Relaxed structures from a DFT study of these cases:
- MoO2Cl2 adsorbed on a full inhibitor layer of bis(dimethylamino)dimethylsilane (bound by SiMe2(NMe2)2 → SiC6H17N2* + ½ H2; 1.9 per nm²) on bare Ru(0001)
- the reaction MoO2Cl2 → MoOCl2* + O* at a full inhibitor layer of bis(dimethylamino)dimethylsilane (bound by SiMe2(NMe2)2 → SiC6H17N2* + ½ H2; 1.9 per nm²) on bare Ru(0001)
- the reaction MoO2Cl2 → MoO2Cl2* (between the inhibitors) at a full inhibitor layer of bis(dimethylamino)dimethylsilane (bound by SiMe2(NMe2)2 → SiC6H17N2* + ½ H2; 1.9 per nm²) on bare Ru(0001)
- the reaction MoO2Cl2 → MoO2Cl* + Cl* at a full inhibitor layer of bis(dimethylamino)dimethylsilane (bound by SiMe2(NMe2)2 → SiC6H17N2* + ½ H2; 1.9 per nm²) on bare Ru(0001)
- the reaction [C6H17N2Si]* + MoO2Cl2 → Cl* + [C6H17N2Si]MoO2Cl* at a full inhibitor layer of bis(dimethylamino)dimethylsilane (bound by SiMe2(NMe2)2 → SiC6H17N2* + ½ H2; 1.9 per nm²) on bare Ru(0001)
- MoO2Cl2 adsorbed on a full inhibitor layer of bis(dimethylamino)dimethylsilane (bound by SiMe2(NMe2)2 → SiC6H17N2* + ½ H2; 1.9 per nm²), less one molecule per cell, on bare Ru(0001)
- the reaction MoO2Cl2 → MoO2Cl* + Cl* at a full inhibitor layer of bis(dimethylamino)dimethylsilane (bound by SiMe2(NMe2)2 → SiC6H17N2* + ½ H2; 1.9 per nm²), less one molecule per cell, on bare Ru(0001)

They can include metastable forms and reference structures, such as a clean host or a free molecule. Learned potentials proposed many of the starting structures, and made any amorphous part.

A slab (C18Cl2H51MoN6O2Ru100Si3), relaxed in r2SCAN+rVV10 with the first 50 atoms held:
183
Lattice="13.485 0 0 -6.7425 11.6784 0 0 0 27.5" pbc="T T F"
Ru 0 1.557 6
Ru 2.697 1.557 6
Ru 5.394 1.557 6
Ru 8.091 1.557 6
Ru 10.788 1.557 6
Ru -1.349 3.893 6
Ru 1.348 3.893 6
Ru 4.045 3.893 6
Ru 6.742 3.893 6
Ru 9.439 3.893 6
Ru -2.697 6.229 6
Ru 0 6.229 6
Ru 2.697 6.229 6
Ru 5.394 6.229 6
Ru 8.091 6.229 6
Ru -4.046 8.564 6
Ru -1.349 8.564 6
Ru 1.348 8.564 6
Ru 4.045 8.564 6
Ru 6.742 8.564 6
Ru -5.394 10.9 6
Ru -2.697 10.9 6
Ru 0 10.9 6
Ru 2.697 10.9 6
Ru 5.394 10.9 6
Ru 1.348 0.779 8.126
Ru 4.045 0.779 8.126
Ru 6.742 0.779 8.126
Ru 9.439 0.779 8.126
Ru 12.136 0.779 8.126
Ru 0 3.114 8.126
Ru 2.697 3.114 8.126
Ru 5.394 3.114 8.126
Ru 8.091 3.114 8.126
Ru 10.788 3.114 8.126
Ru -1.349 5.45 8.126
Ru 1.348 5.45 8.126
Ru 4.045 5.45 8.126
Ru 6.742 5.45 8.126
Ru 9.439 5.45 8.126
Ru -2.697 7.786 8.126
Ru 0 7.786 8.126
Ru 2.697 7.786 8.126
Ru 5.394 7.786 8.126
Ru 8.091 7.786 8.126
Ru -4.046 10.121 8.126
Ru -1.349 10.121 8.126
Ru 1.348 10.121 8.126
Ru 4.045 10.121 8.126
Ru 6.742 10.121 8.126
Ru 8.086 1.558 10.239
Ru -2.696 6.218 10.249
Ru 2.701 6.224 10.25
Ru 5.397 6.219 10.249
Ru -4.052 8.562 10.239
Ru -1.34 8.576 10.248
Ru 6.747 8.572 10.246
Ru -5.404 10.91 10.244
Ru -0.005 10.9 10.233
Ru 2.696 10.899 10.248
Ru -0.011 1.563 10.275
Ru 2.687 1.553 10.251
Ru 5.394 1.557 10.254
Ru 10.799 1.558 10.252
Ru -1.34 3.883 10.257
Ru 1.345 3.889 10.255
Ru 4.055 3.893 10.257
Ru 6.73 3.903 10.271
Ru 9.44 3.89 10.257
Ru -0.008 6.227 10.258
Ru 8.089 6.23 10.255
Ru 1.344 8.568 10.256
Ru 4.038 8.567 10.253
Ru -2.682 10.904 10.263
Ru 5.389 10.902 10.251
Ru 6.742 0.74 12.278
Ru 1.377 0.772 12.287
Ru 4.027 0.797 12.296
Ru 9.4 0.763 12.263
Ru 2.691 3.084 12.274
Ru 8.097 3.111 12.271
Ru 10.743 3.122 12.345
Ru -1.362 5.466 12.286
Ru 1.344 5.47 12.275
Ru 4.012 5.458 12.337
Ru 9.439 5.461 12.284
Ru -2.698 7.784 12.305
Ru 0.033 7.762 12.311
Ru 2.685 7.8 12.286
Ru 5.386 7.821 12.277
Ru 8.086 7.807 12.271
Ru -4.051 10.134 12.322
Ru 1.344 10.133 12.309
Ru 4.023 10.087 12.285
Ru 6.741 10.106 12.282
Ru 12.12 0.735 12.38
Ru 0.02 3.122 12.401
Ru 5.398 3.092 12.372
Ru 6.768 5.5 12.385
Ru -1.402 10.106 12.388
C -2.606 9.344 14.015
H -2.845 8.199 14.109
H -3.646 9.794 14.22
H 0.377 7.725 14.414
H 7.676 2.968 14.539
C 10.467 3.109 14.479
C 3.795 5.476 14.474
H 5.419 7.537 14.47
H 1.059 10.432 14.546
N 12.015 0.585 14.643
N 5.567 3.073 14.623
H -1.184 5.069 14.635
H 9.883 0.416 14.731
H 6.85 1.415 14.719
N -0.098 3.227 14.701
N 6.697 5.813 14.66
H 7.163 7.875 14.686
H 4.019 10.554 14.708
H 0.602 0.154 14.833
H 9.576 2.564 14.803
H 2.931 4.896 14.805
H 0.579 5.221 14.792
H 6.282 10.43 14.832
H 4.623 1.206 14.85
H 3.536 2.601 14.949
H 10.38 4.126 14.874
H 8.747 6.214 14.897
H 3.63 6.486 14.867
H 1.484 1.843 14.966
C 6.838 2.467 15.032
C 6.34 7.215 14.985
C -0.291 4.639 15.11
C 4.036 11.583 15.1
C 4.516 2.229 15.226
Si 11.93 2.301 15.188
Si 5.32 4.776 15.179
C 6.387 11.463 15.192
H 1.887 3.534 15.264
H 8.303 4.549 15.269
C 1.122 2.774 15.397
C 7.98 5.578 15.357
H -3.959 11.417 15.422
C 0.422 7.961 15.521
C 0.769 10.327 15.625
H 1.492 7.931 15.75
N -0.138 9.237 15.843
Si -1.858 9.39 15.757
H 0.31 11.272 15.918
H -0.086 7.149 16.039
H 6.985 2.51 16.121
H -2.422 6.961 16.07
H 6.155 7.347 16.06
H -0.376 4.737 16.2
H 1.693 10.17 16.193
H 4.001 11.526 16.196
H 4.616 2.203 16.319
H 6.369 11.45 16.29
H 7.899 5.839 16.42
H 0.959 2.665 16.476
C -3.652 11.34 16.468
C -2.552 7.886 16.639
N -2.287 10.853 16.572
H -3.629 8.018 16.789
H 3.02 0.663 16.907
H -4.379 10.705 17.002
C 11.896 2.255 17.07
C 5.384 4.713 17.054
O 3.653 7.816 17.139
H 10.915 1.904 17.401
O 1.966 5.561 17.438
H -0.838 1.616 17.539
H -1.464 3.259 17.482
H 6.206 4.122 17.464
H 4.45 4.307 17.45
H 5.478 5.722 17.463
H -2.088 7.754 17.62
C -1.759 11.027 17.921
H -0.761 10.596 18.001
H 5.046 0.415 18.167
Mo 2.618 6.948 18.179
H -2.394 10.548 18.683
Cl 0.961 8.303 18.986
Cl 3.743 6.358 20.073

A slab (C18Cl2H51MoN6O2Ru100Si3), relaxed in r2SCAN+rVV10 with the first 50 atoms held:
183
Lattice="13.485 0 0 -6.7425 11.6784 0 0 0 27.5" pbc="T T F"
Ru 0 1.557 6
Ru 2.697 1.557 6
Ru 5.394 1.557 6
Ru 8.091 1.557 6
Ru 10.788 1.557 6
Ru -1.349 3.893 6
Ru 1.348 3.893 6
Ru 4.045 3.893 6
Ru 6.742 3.893 6
Ru 9.439 3.893 6
Ru -2.697 6.229 6
Ru 0 6.229 6
Ru 2.697 6.229 6
Ru 5.394 6.229 6
Ru 8.091 6.229 6
Ru -4.046 8.564 6
Ru -1.349 8.564 6
Ru 1.348 8.564 6
Ru 4.045 8.564 6
Ru 6.742 8.564 6
Ru -5.394 10.9 6
Ru -2.697 10.9 6
Ru 0 10.9 6
Ru 2.697 10.9 6
Ru 5.394 10.9 6
Ru 1.348 0.779 8.126
Ru 4.045 0.779 8.126
Ru 6.742 0.779 8.126
Ru 9.439 0.779 8.126
Ru 12.136 0.779 8.126
Ru 0 3.114 8.126
Ru 2.697 3.114 8.126
Ru 5.394 3.114 8.126
Ru 8.091 3.114 8.126
Ru 10.788 3.114 8.126
Ru -1.349 5.45 8.126
Ru 1.348 5.45 8.126
Ru 4.045 5.45 8.126
Ru 6.742 5.45 8.126
Ru 9.439 5.45 8.126
Ru -2.697 7.786 8.126
Ru 0 7.786 8.126
Ru 2.697 7.786 8.126
Ru 5.394 7.786 8.126
Ru 8.091 7.786 8.126
Ru -4.046 10.121 8.126
Ru -1.349 10.121 8.126
Ru 1.348 10.121 8.126
Ru 4.045 10.121 8.126
Ru 6.742 10.121 8.126
Ru 2.69 1.554 10.25
Ru 8.087 1.555 10.243
Ru -2.697 6.214 10.243
Ru -4.053 8.564 10.238
Ru -1.34 8.576 10.239
Ru 6.746 8.572 10.246
Ru -5.402 10.909 10.248
Ru -0.002 10.901 10.231
Ru 2.699 10.895 10.249
Ru -0.008 1.562 10.273
Ru 5.396 1.557 10.256
Ru 10.799 1.559 10.25
Ru -1.341 3.881 10.257
Ru 1.347 3.889 10.25
Ru 4.056 3.893 10.263
Ru 6.73 3.901 10.269
Ru 9.441 3.889 10.258
Ru -0.007 6.234 10.257
Ru 2.705 6.225 10.259
Ru 5.396 6.217 10.251
Ru 8.091 6.231 10.253
Ru 1.343 8.567 10.259
Ru 4.04 8.568 10.253
Ru -2.684 10.904 10.26
Ru 5.389 10.903 10.253
Ru 6.735 0.738 12.275
Ru 1.376 0.764 12.288
Ru 4.029 0.798 12.298
Ru 9.403 0.768 12.269
Ru 2.696 3.084 12.275
Ru 8.096 3.108 12.271
Ru -1.35 5.475 12.28
Ru 1.337 5.484 12.279
Ru 4.014 5.457 12.349
Ru 9.443 5.461 12.281
Ru -2.689 7.78 12.3
Ru 0.028 7.763 12.298
Ru 2.67 7.795 12.296
Ru 5.387 7.818 12.278
Ru 8.087 7.811 12.269
Ru -4.047 10.133 12.325
Ru 1.337 10.116 12.317
Ru 4.031 10.084 12.281
Ru 6.74 10.116 12.284
Ru 12.125 0.746 12.375
Ru 0.02 3.129 12.388
Ru 5.402 3.09 12.382
Ru 10.749 3.134 12.351
Ru 6.776 5.494 12.375
Ru -1.401 10.098 12.38
C -2.588 9.317 14
H -2.829 8.168 14.096
H -3.62 9.768 14.228
H 5.475 7.545 14.449
H 9.788 0.662 14.5
H 7.739 3.036 14.463
C 10.54 3.23 14.497
C 3.839 5.489 14.497
H 1.433 9.902 14.503
N 11.932 0.635 14.618
N 5.633 3.094 14.64
N 6.757 5.817 14.63
H 7.24 7.878 14.569
H 3.793 10.719 14.648
H 6.961 1.469 14.742
N -0.036 3.21 14.666
H -1.018 5.109 14.725
H 0.745 5.171 14.802
H 4.741 1.204 14.92
H 1.412 1.673 14.894
H 9.623 2.763 14.865
H 2.015 3.322 14.915
H 10.531 4.266 14.852
H 2.986 4.906 14.853
H 8.807 6.229 14.851
H 3.678 6.506 14.877
C 6.424 7.228 14.917
H 6.003 10.39 14.88
H 0.447 0.011 15
C 10.601 0.086 14.973
C 6.935 2.531 15.012
H 3.632 2.574 15.074
C -0.135 4.612 15.139
H 0.257 11.095 15.147
Si 11.966 2.343 15.187
Si 5.378 4.8 15.185
C 4.633 2.226 15.297
C 1.203 2.68 15.253
H 8.374 4.571 15.263
C 8.044 5.598 15.327
C 6.172 11.407 15.257
H 1.32 7.604 15.399
C 0.812 10.192 15.396
H -3.926 11.338 15.44
Si -1.782 9.32 15.718
N -0.078 9.133 15.769
H 6.309 7.398 15.996
H 10.438 0.099 16.059
H 7.136 2.623 16.089
H -2.382 6.908 16.106
O 3.908 8.721 16.056
H -0.172 4.656 16.236
C 0.619 7.931 16.179
H 1.537 10.412 16.193
H 6.047 11.392 16.347
H 4.789 2.208 16.383
H 1.176 2.698 16.351
H 7.964 5.886 16.383
H -0.085 7.124 16.372
N -2.182 10.814 16.503
C -3.555 11.292 16.468
C -2.535 7.86 16.625
H -3.616 8.015 16.701
H 3.137 0.629 16.878
C 12.004 2.269 17.064
C 5.454 4.772 17.06
H 1.197 8.102 17.098
H -4.247 10.673 17.063
H 11.132 1.727 17.438
H -0.6 1.782 17.488
H -1.537 3.276 17.484
H 6.271 4.176 17.473
H 4.517 4.389 17.471
H 5.56 5.785 17.456
H -2.144 7.762 17.641
Mo 4.092 8.741 17.752
H -0.542 10.686 17.817
C -1.564 11.066 17.799
H 5.212 0.466 17.997
Cl 6.32 9.009 18.269
O 3.478 7.341 18.483
H -2.118 10.599 18.628
Cl 3.171 10.655 18.646

A slab (C18H51N6Ru100Si3), relaxed in r2SCAN+rVV10 with the first 50 atoms held:
178
Lattice="13.485 0 0 -6.7425 11.6784 0 0 0 25" pbc="T T F"
Ru 0 1.557 6
Ru 2.697 1.557 6
Ru 5.394 1.557 6
Ru 8.091 1.557 6
Ru 10.788 1.557 6
Ru -1.349 3.893 6
Ru 1.348 3.893 6
Ru 4.045 3.893 6
Ru 6.742 3.893 6
Ru 9.439 3.893 6
Ru -2.697 6.229 6
Ru 0 6.229 6
Ru 2.697 6.229 6
Ru 5.394 6.229 6
Ru 8.091 6.229 6
Ru -4.046 8.564 6
Ru -1.349 8.564 6
Ru 1.348 8.564 6
Ru 4.045 8.564 6
Ru 6.742 8.564 6
Ru -5.394 10.9 6
Ru -2.697 10.9 6
Ru 0 10.9 6
Ru 2.697 10.9 6
Ru 5.394 10.9 6
Ru 1.348 0.779 8.126
Ru 4.045 0.779 8.126
Ru 6.742 0.779 8.126
Ru 9.439 0.779 8.126
Ru 12.136 0.779 8.126
Ru 0 3.114 8.126
Ru 2.697 3.114 8.126
Ru 5.394 3.114 8.126
Ru 8.091 3.114 8.126
Ru 10.788 3.114 8.126
Ru -1.349 5.45 8.126
Ru 1.348 5.45 8.126
Ru 4.045 5.45 8.126
Ru 6.742 5.45 8.126
Ru 9.439 5.45 8.126
Ru -2.697 7.786 8.126
Ru 0 7.786 8.126
Ru 2.697 7.786 8.126
Ru 5.394 7.786 8.126
Ru 8.091 7.786 8.126
Ru -4.046 10.121 8.126
Ru -1.349 10.121 8.126
Ru 1.348 10.121 8.126
Ru 4.045 10.121 8.126
Ru 6.742 10.121 8.126
Ru 8.087 1.557 10.239
Ru -2.698 6.214 10.245
Ru -4.053 8.563 10.237
Ru -1.34 8.577 10.241
Ru 4.04 8.569 10.249
Ru 6.747 8.571 10.245
Ru -5.401 10.908 10.247
Ru -0.003 10.902 10.229
Ru 2.697 10.898 10.246
Ru -0.01 1.561 10.274
Ru 2.69 1.554 10.25
Ru 5.395 1.558 10.255
Ru 10.799 1.559 10.253
Ru -1.342 3.881 10.258
Ru 1.346 3.888 10.251
Ru 4.055 3.894 10.262
Ru 6.73 3.904 10.273
Ru 9.441 3.89 10.258
Ru -0.007 6.231 10.254
Ru 2.703 6.223 10.254
Ru 5.396 6.217 10.252
Ru 8.09 6.23 10.255
Ru 1.342 8.568 10.254
Ru -2.681 10.904 10.262
Ru 5.39 10.903 10.251
Ru 6.743 0.734 12.277
Ru 1.38 0.768 12.286
Ru 4.028 0.798 12.299
Ru 9.399 0.762 12.265
Ru 2.695 3.082 12.276
Ru 8.096 3.108 12.271
Ru -1.354 5.473 12.283
Ru 1.335 5.484 12.276
Ru 4.011 5.46 12.35
Ru 9.441 5.462 12.283
Ru -2.688 7.779 12.303
Ru 0.033 7.765 12.296
Ru 2.669 7.802 12.294
Ru 5.385 7.823 12.273
Ru 8.088 7.809 12.27
Ru -4.047 10.131 12.323
Ru 1.342 10.122 12.308
Ru 4.024 10.084 12.283
Ru 6.742 10.105 12.282
Ru 12.122 0.734 12.382
Ru 0.021 3.125 12.393
Ru 5.4 3.092 12.38
Ru 10.747 3.123 12.357
Ru 6.772 5.505 12.388
Ru -1.389 10.097 12.393
C -2.566 9.314 14.019
H -2.802 8.165 14.105
H -3.603 9.757 14.23
H 7.726 3.087 14.471
C 10.511 3.134 14.507
C 3.814 5.486 14.501
H 5.438 7.548 14.497
N 5.622 3.092 14.649
H 9.873 0.481 14.711
N 12.011 0.584 14.655
H 6.988 1.498 14.721
N -0.057 3.219 14.69
H -1.111 5.078 14.688
N 6.722 5.833 14.689
H 7.176 7.897 14.684
H 1.337 10.193 14.678
H 3.963 10.597 14.698
H 9.612 2.613 14.844
H 2.951 4.909 14.839
H 0.647 5.208 14.802
H 0.58 0.072 14.862
H 4.744 1.193 14.875
H 10.449 4.16 14.885
H 8.76 6.283 14.925
H 3.647 6.504 14.872
H 6.208 10.396 14.86
H 1.44 1.743 14.97
C 6.936 2.553 15.012
H 1.988 3.406 14.972
C 6.364 7.234 15.005
H 3.628 2.547 15.09
C -0.218 4.623 15.133
H 1.178 7.73 15.133
C 4.006 11.622 15.093
Si 11.97 2.303 15.189
Si 5.348 4.79 15.186
C 6.348 11.425 15.218
C 4.635 2.2 15.291
C 1.189 2.746 15.306
H 8.369 4.602 15.265
H -3.886 11.398 15.335
C 8.013 5.617 15.375
H 0.212 11.262 15.547
C 0.785 10.34 15.635
Si -1.787 9.333 15.747
N -0.082 9.232 15.93
H 7.135 2.634 16.093
H -2.318 6.893 16.082
H 6.212 7.372 16.087
C 0.652 7.991 16.067
H -0.286 4.689 16.229
H 3.95 11.567 16.19
H -0.016 7.17 16.322
H 6.322 11.423 16.316
H 4.806 2.143 16.375
H 1.141 2.782 16.404
H 7.93 5.854 16.445
H 1.543 10.46 16.426
C -3.624 11.303 16.392
C -2.502 7.828 16.62
N -2.275 10.795 16.552
H -3.589 7.946 16.687
H 3.044 0.624 16.837
H 1.404 8.081 16.863
H -4.388 10.676 16.886
C 11.998 2.249 17.076
C 5.381 4.738 17.072
H 11.096 1.755 17.444
H 4.476 4.254 17.448
H -0.629 1.733 17.512
H -1.503 3.263 17.483
H 6.239 4.213 17.499
H 5.383 5.753 17.477
H -2.114 7.723 17.637
C -1.79 10.995 17.908
H -0.784 10.588 18.014
H 4.987 0.388 18.145
H -2.434 10.515 18.662

A slab (C18Cl2H51MoN6O2Ru100Si3, net moment 0.8 μB), relaxed in r2SCAN+rVV10 with the first 50 atoms held:
183
Lattice="13.485 0 0 -6.7425 11.6784 0 0 0 27.5" pbc="T T F"
Ru 0 1.557 6
Ru 2.697 1.557 6
Ru 5.394 1.557 6
Ru 8.091 1.557 6
Ru 10.788 1.557 6
Ru -1.349 3.893 6
Ru 1.348 3.893 6
Ru 4.045 3.893 6
Ru 6.742 3.893 6
Ru 9.439 3.893 6
Ru -2.697 6.229 6
Ru 0 6.229 6
Ru 2.697 6.229 6
Ru 5.394 6.229 6
Ru 8.091 6.229 6
Ru -4.046 8.564 6
Ru -1.349 8.564 6
Ru 1.348 8.564 6
Ru 4.045 8.564 6
Ru 6.742 8.564 6
Ru -5.394 10.9 6
Ru -2.697 10.9 6
Ru 0 10.9 6
Ru 2.697 10.9 6
Ru 5.394 10.9 6
Ru 1.348 0.779 8.126
Ru 4.045 0.779 8.126
Ru 6.742 0.779 8.126
Ru 9.439 0.779 8.126
Ru 12.136 0.779 8.126
Ru 0 3.114 8.126
Ru 2.697 3.114 8.126
Ru 5.394 3.114 8.126
Ru 8.091 3.114 8.126
Ru 10.788 3.114 8.126
Ru -1.349 5.45 8.126
Ru 1.348 5.45 8.126
Ru 4.045 5.45 8.126
Ru 6.742 5.45 8.126
Ru 9.439 5.45 8.126
Ru -2.697 7.786 8.126
Ru 0 7.786 8.126
Ru 2.697 7.786 8.126
Ru 5.394 7.786 8.126
Ru 8.091 7.786 8.126
Ru -4.046 10.121 8.126
Ru -1.349 10.121 8.126
Ru 1.348 10.121 8.126
Ru 4.045 10.121 8.126
Ru 6.742 10.121 8.126
Ru 8.088 1.555 10.244
Ru 1.347 3.89 10.25
Ru -2.696 6.214 10.244
Ru -4.053 8.564 10.239
Ru -1.339 8.576 10.239
Ru 6.746 8.573 10.246
Ru -5.403 10.909 10.248
Ru -0.002 10.901 10.233
Ru -0.007 1.562 10.271
Ru 2.69 1.553 10.25
Ru 5.396 1.556 10.256
Ru 10.799 1.56 10.25
Ru -1.341 3.881 10.256
Ru 4.055 3.893 10.262
Ru 6.73 3.9 10.268
Ru 9.441 3.889 10.258
Ru -0.007 6.234 10.257
Ru 2.706 6.225 10.26
Ru 5.396 6.216 10.251
Ru 8.091 6.231 10.252
Ru 1.343 8.567 10.261
Ru 4.04 8.568 10.255
Ru -2.684 10.904 10.261
Ru 2.699 10.894 10.251
Ru 5.389 10.902 10.253
Ru 6.734 0.739 12.275
Ru 1.377 0.765 12.287
Ru 4.03 0.799 12.298
Ru 9.407 0.769 12.27
Ru 2.697 3.085 12.275
Ru 8.096 3.108 12.271
Ru -1.351 5.474 12.281
Ru 1.338 5.484 12.278
Ru 4.016 5.455 12.348
Ru 9.444 5.462 12.281
Ru -2.689 7.781 12.301
Ru 0.026 7.762 12.298
Ru 2.671 7.791 12.296
Ru 5.39 7.815 12.278
Ru 8.087 7.811 12.269
Ru -4.046 10.133 12.326
Ru 1.335 10.115 12.322
Ru 4.033 10.085 12.281
Ru 6.74 10.118 12.283
Ru 12.128 0.748 12.37
Ru 0.02 3.128 12.386
Ru 5.402 3.091 12.382
Ru 10.75 3.135 12.351
Ru 6.777 5.491 12.371
Ru -1.403 10.099 12.377
C -2.592 9.319 13.997
H -2.835 8.17 14.096
H -3.622 9.774 14.23
H 5.484 7.551 14.427
H 1.419 9.88 14.425
H 9.791 0.666 14.471
H 7.744 3.043 14.451
C 10.545 3.227 14.499
C 3.845 5.495 14.494
H 7.258 7.877 14.536
N 11.935 0.634 14.603
N 5.637 3.101 14.637
N 6.763 5.818 14.618
H 3.795 10.716 14.629
H 6.966 1.475 14.739
N -0.034 3.209 14.658
H -1.017 5.108 14.71
H 0.746 5.171 14.799
H 8.817 6.223 14.835
C 10.6 0.086 14.948
H 4.744 1.212 14.923
H 1.41 1.67 14.903
H 9.629 2.758 14.867
H 2.021 3.317 14.878
H 10.534 4.261 14.856
H 2.992 4.915 14.856
H 3.687 6.513 14.872
C 6.437 7.234 14.89
H 6.002 10.385 14.855
H 0.447 0.006 14.998
C 6.941 2.538 15.004
H 3.64 2.585 15.091
C -0.136 4.611 15.129
H 0.268 11.085 15.114
Si 11.971 2.337 15.188
C 1.209 2.686 15.241
Si 5.384 4.808 15.187
C 6.169 11.398 15.243
C 4.641 2.234 15.302
H 8.373 4.572 15.271
C 8.05 5.603 15.319
C 0.818 10.173 15.342
H 1.331 7.591 15.381
H -3.907 11.359 15.45
N -0.069 9.124 15.731
Si -1.773 9.321 15.709
O 3.893 8.712 15.918
H 10.427 0.097 16.033
H 6.325 7.422 15.966
H 7.149 2.634 16.08
H -2.384 6.914 16.1
H 1.575 10.376 16.112
H -0.181 4.657 16.226
C 0.625 7.923 16.155
H 1.196 2.728 16.339
H -0.082 7.119 16.348
H 6.033 11.369 16.331
H 4.808 2.215 16.387
H 7.97 5.907 16.37
N -2.155 10.819 16.492
C -3.53 11.297 16.475
C -2.524 7.865 16.622
H -3.603 8.026 16.715
H 3.166 0.627 16.901
C 12.021 2.251 17.061
C 5.467 4.785 17.058
H 1.197 8.099 17.076
H -4.219 10.67 17.064
H 11.165 1.688 17.44
H -0.57 1.775 17.47
H -1.533 3.253 17.492
H 6.278 4.178 17.469
H 4.526 4.42 17.477
H 5.589 5.798 17.45
H -2.119 7.763 17.632
Mo 4.061 8.698 17.628
H -0.5 10.684 17.786
C -1.521 11.067 17.782
H 5.263 0.467 17.981
Cl 6.298 9.03 18.175
O 3.456 7.301 18.385
Cl 3.204 10.661 18.537
H -2.065 10.602 18.616

A slab (C18Cl2H51MoN6O2Ru100Si3), relaxed in r2SCAN+rVV10 with the first 50 atoms held:
183
Lattice="13.485 0 0 -6.7425 11.6784 0 0 0 27.5" pbc="T T F"
Ru 0 1.557 6
Ru 2.697 1.557 6
Ru 5.394 1.557 6
Ru 8.091 1.557 6
Ru 10.788 1.557 6
Ru -1.349 3.893 6
Ru 1.348 3.893 6
Ru 4.045 3.893 6
Ru 6.742 3.893 6
Ru 9.439 3.893 6
Ru -2.697 6.229 6
Ru 0 6.229 6
Ru 2.697 6.229 6
Ru 5.394 6.229 6
Ru 8.091 6.229 6
Ru -4.046 8.564 6
Ru -1.349 8.564 6
Ru 1.348 8.564 6
Ru 4.045 8.564 6
Ru 6.742 8.564 6
Ru -5.394 10.9 6
Ru -2.697 10.9 6
Ru 0 10.9 6
Ru 2.697 10.9 6
Ru 5.394 10.9 6
Ru 1.348 0.779 8.126
Ru 4.045 0.779 8.126
Ru 6.742 0.779 8.126
Ru 9.439 0.779 8.126
Ru 12.136 0.779 8.126
Ru 0 3.114 8.126
Ru 2.697 3.114 8.126
Ru 5.394 3.114 8.126
Ru 8.091 3.114 8.126
Ru 10.788 3.114 8.126
Ru -1.349 5.45 8.126
Ru 1.348 5.45 8.126
Ru 4.045 5.45 8.126
Ru 6.742 5.45 8.126
Ru 9.439 5.45 8.126
Ru -2.697 7.786 8.126
Ru 0 7.786 8.126
Ru 2.697 7.786 8.126
Ru 5.394 7.786 8.126
Ru 8.091 7.786 8.126
Ru -4.046 10.121 8.126
Ru -1.349 10.121 8.126
Ru 1.348 10.121 8.126
Ru 4.045 10.121 8.126
Ru 6.742 10.121 8.126
Ru 8.088 1.556 10.237
Ru 10.799 1.562 10.249
Ru -0.003 6.235 10.25
Ru 5.398 6.218 10.244
Ru 1.331 8.552 10.229
Ru -5.406 10.911 10.207
Ru 2.696 10.9 10.238
Ru 5.389 10.902 10.245
Ru 2.692 1.55 10.256
Ru -0.01 1.563 10.27
Ru 5.39 1.559 10.255
Ru -1.343 3.879 10.259
Ru 1.345 3.889 10.252
Ru 4.056 3.895 10.26
Ru 6.732 3.904 10.263
Ru 9.444 3.892 10.263
Ru -2.689 6.221 10.251
Ru 2.706 6.224 10.265
Ru 8.092 6.229 10.252
Ru -4.036 8.576 10.251
Ru -1.344 8.567 10.265
Ru 4.045 8.561 10.26
Ru 6.752 8.572 10.253
Ru -2.702 10.902 10.262
Ru -0.001 10.901 10.253
Ru 1.376 0.766 12.28
Ru 4.019 0.802 12.305
Ru 6.765 0.76 12.265
Ru 9.41 0.766 12.258
Ru 2.696 3.094 12.274
Ru 8.097 3.108 12.266
Ru 10.752 3.118 12.349
Ru 1.35 5.45 12.271
Ru 4.02 5.443 12.344
Ru 9.444 5.443 12.276
Ru -1.331 5.468 12.281
Ru -2.702 7.745 12.324
Ru 2.673 7.802 12.308
Ru 5.392 7.81 12.28
Ru 8.095 7.825 12.27
Ru 1.35 10.121 12.305
Ru 4.06 10.109 12.266
Ru 6.736 10.114 12.278
Ru 12.12 0.737 12.367
Ru 0.017 3.117 12.377
Ru 5.413 3.1 12.359
Ru 6.764 5.496 12.361
Ru 0.046 7.792 12.388
Ru -4.113 10.154 12.415
Ru -1.345 10.153 12.352
C 1.222 8.567 14.057
H 1.405 9.715 14.136
H 2.286 8.143 14.191
O -3.026 7.755 14.29
H 7.813 3.195 14.356
H 5.314 7.443 14.376
O -1.53 10.081 14.408
C 10.534 3.136 14.503
C 3.823 5.367 14.487
H 7.061 7.922 14.539
H 9.846 0.511 14.64
N 11.991 0.566 14.613
H 7.144 1.559 14.621
N 5.715 3.097 14.582
N -0.05 3.193 14.636
H -1.094 5.055 14.552
N 6.716 5.83 14.59
Mo -3.249 9.571 14.561
H 3.912 10.607 14.608
H 4.949 1.155 14.796
H 9.633 2.624 14.848
H 2.02 3.287 14.833
H 3.02 4.7 14.808
H 0.664 5.182 14.8
H 8.75 6.367 14.841
H 6.159 10.352 14.785
H 0.558 0.009 14.9
C 7.055 2.612 14.902
H 10.485 4.159 14.891
H 3.545 6.345 14.884
C 6.287 7.22 14.859
H 3.752 2.43 15.018
C 3.966 11.628 15.019
H 1.383 1.671 15.06
C -0.23 4.599 15.054
H 0.639 11.228 15.076
C 4.78 2.148 15.218
Si 11.987 2.278 15.175
H 8.399 4.666 15.192
Si 5.396 4.762 15.164
C 6.302 11.368 15.18
C 1.195 2.72 15.263
C 8.023 5.676 15.278
H -1.331 7.033 15.561
H 6.15 7.399 15.934
Si 0.774 8.362 15.92
Cl -3.718 11.542 15.911
H 7.291 2.702 15.973
H 3.54 8.781 16.028
H -0.392 4.676 16.136
H 3.886 11.545 16.112
C 0.588 11.208 16.166
H 4.943 2.083 16.301
H 1.186 2.883 16.349
H 7.934 5.943 16.336
H 6.235 11.317 16.274
C -0.852 7.578 16.371
Cl -4.675 8.717 16.359
H -0.439 11.491 16.445
H 8.011 0.302 16.558
N 2.048 7.417 16.631
H -1.546 8.376 16.647
N 0.967 9.915 16.679
H 4.134 7.3 16.789
C 3.34 8.051 16.816
C 5.524 4.694 17.038
C 12.061 2.2 17.051
H 2.635 5.482 17.202
H -0.771 6.93 17.246
H -0.549 1.676 17.442
H 11.174 1.691 17.436
H 6.41 4.165 17.396
H 0.917 5.826 17.406
H -1.433 3.203 17.483
H 4.649 4.198 17.463
H 5.559 5.699 17.466
C 1.911 6.258 17.483
H 3.414 8.576 17.781
C 0.867 9.895 18.13
H 2.089 6.503 18.542
H 1.152 8.918 18.525
H -0.154 10.118 18.477
H 1.538 10.645 18.57
